Relaxed surfaces of CaAuP (P63/mmc)

Miller indices refer to the conventional cell with roughly a = 4.2 Å, c = 7.9 Å. A slab's termination, or an adsorbate's site, needn't be the most stable one. Unless it was free, the lattice is the bulk crystal's, which may come from another functional.

A (10-12) slab (6 Au, 6 Ca and 6 P atoms), relaxed in RPBE:
18
Lattice="4.329 0 0 0 11.0573 0 0 0 21.4493" pbc="T T F"
Au 2.164 0.329 7.493
P 0 6.073 7.716
Ca 2.164 8.13 7.942
P 0 10.952 8.193
Ca 0 2.921 8.302
Au 2.164 5.162 8.474
Au 0 9.238 10.048
P 2.164 3.455 10.397
Ca 2.164 0.444 10.725
Ca 0 5.973 10.725
P 2.164 8.491 11.052
Au 0 2.708 11.402
Au 2.164 6.784 12.976
Ca 0 9.025 13.147
P 0 0.994 13.256
Ca 2.164 3.816 13.508
P 0 5.873 13.733
Au 2.164 0.56 13.956

A (10-12) slab with H added as an adsorbate (12 Au, 12 Ca, 1 H and 12 P atoms), relaxed in RPBE with the first 20 atoms held:
37
Lattice="8.6579 0 0 0 11.0573 0 0 0 21.4493" pbc="T T F"
Au 2.164 0.329 6.243
Au 6.493 0.329 6.243
P 0 6.073 6.466
P 4.329 6.073 6.466
Ca 2.164 8.13 6.692
Ca 6.493 8.13 6.692
P 0 10.952 6.943
P 4.329 10.952 6.943
Ca 0 2.921 7.052
Ca 4.329 2.921 7.052
Au 2.164 5.162 7.224
Au 6.493 5.162 7.224
Au 0 9.238 8.798
Au 4.329 9.238 8.798
P 2.164 3.455 9.147
P 6.493 3.455 9.147
Ca 2.164 0.444 9.475
Ca 6.493 0.444 9.475
Ca 0 5.973 9.475
Ca 4.329 5.973 9.475
P 2.164 8.432 9.787
P 6.493 8.506 9.821
Au 4.338 2.662 10.158
Au 8.649 2.662 10.158
Au 2.164 6.6 11.739
Au 6.493 6.818 11.687
Ca 0.101 8.993 12.025
Ca 4.228 8.993 12.025
P 0.101 1.231 12.163
P 4.228 1.231 12.163
Ca 2.164 3.568 12.337
Ca 6.493 3.808 12.301
Au 6.493 0.595 12.55
P 4.361 5.86 12.496
P 8.625 5.86 12.496
Au 2.164 0.079 12.804
H 2.164 9.521 13.411

A (10-12) slab with H added as an adsorbate (12 Au, 12 Ca, 1 H and 12 P atoms), relaxed in RPBE with the first 20 atoms held:
37
Lattice="8.6579 0 0 0 11.0573 0 0 0 21.4493" pbc="T T F"
Au 2.164 0.329 6.243
Au 6.493 0.329 6.243
P 0 6.073 6.466
P 4.329 6.073 6.466
Ca 2.164 8.13 6.692
Ca 6.493 8.13 6.692
P 0 10.952 6.943
P 4.329 10.952 6.943
Ca 0 2.921 7.052
Ca 4.329 2.921 7.052
Au 2.164 5.162 7.224
Au 6.493 5.162 7.224
Au 0 9.238 8.798
Au 4.329 9.238 8.798
P 2.164 3.455 9.147
P 6.493 3.455 9.147
Ca 2.164 0.444 9.475
Ca 6.493 0.444 9.475
Ca 0 5.973 9.475
Ca 4.329 5.973 9.475
P 2.164 8.428 9.713
P 6.493 8.472 9.815
Au 4.341 2.716 10.172
Au 8.646 2.717 10.172
Au 6.49 6.837 11.752
P 0.007 0.955 11.935
P 4.329 0.961 11.94
Ca 0.178 8.944 11.942
Ca 4.145 8.946 11.944
Ca 2.166 3.776 12.237
Ca 6.493 3.793 12.359
P 4.369 5.716 12.43
P 8.61 5.715 12.438
Au 2.167 0.598 12.743
Au 6.497 0.564 12.711
Au 2.16 6.754 12.726
H 2.161 8.504 13.191

A (10-12) slab (12 Au, 12 Ca and 12 P atoms), relaxed in RPBE with the first 20 atoms held:
36
Lattice="8.6579 0 0 0 11.0573 0 0 0 21.4493" pbc="T T F"
Au 2.164 0.329 6.243
Au 6.493 0.329 6.243
P 0 6.073 6.466
P 4.329 6.073 6.466
Ca 2.164 8.13 6.692
Ca 6.493 8.13 6.692
P 0 10.952 6.943
P 4.329 10.952 6.943
Ca 0 2.921 7.052
Ca 4.329 2.921 7.052
Au 2.164 5.162 7.224
Au 6.493 5.162 7.224
Au 0 9.238 8.798
Au 4.329 9.238 8.798
P 2.164 3.455 9.147
P 6.493 3.455 9.147
Ca 2.164 0.444 9.475
Ca 6.493 0.444 9.475
Ca 0 5.973 9.475
Ca 4.329 5.973 9.475
P 2.164 8.492 9.808
P 6.493 8.489 9.805
Au -0.001 2.701 10.151
Au 4.33 2.701 10.151
Au 2.164 6.778 11.728
Au 6.493 6.775 11.728
Ca 4.334 9.016 11.899
Ca 8.653 9.016 11.899
P 0 1.001 12.019
P 4.329 1.001 12.019
Ca 2.164 3.81 12.254
Ca 6.493 3.807 12.254
P 0 5.867 12.485
P 4.329 5.867 12.485
Au 6.493 0.55 12.706
Au 2.164 0.554 12.706
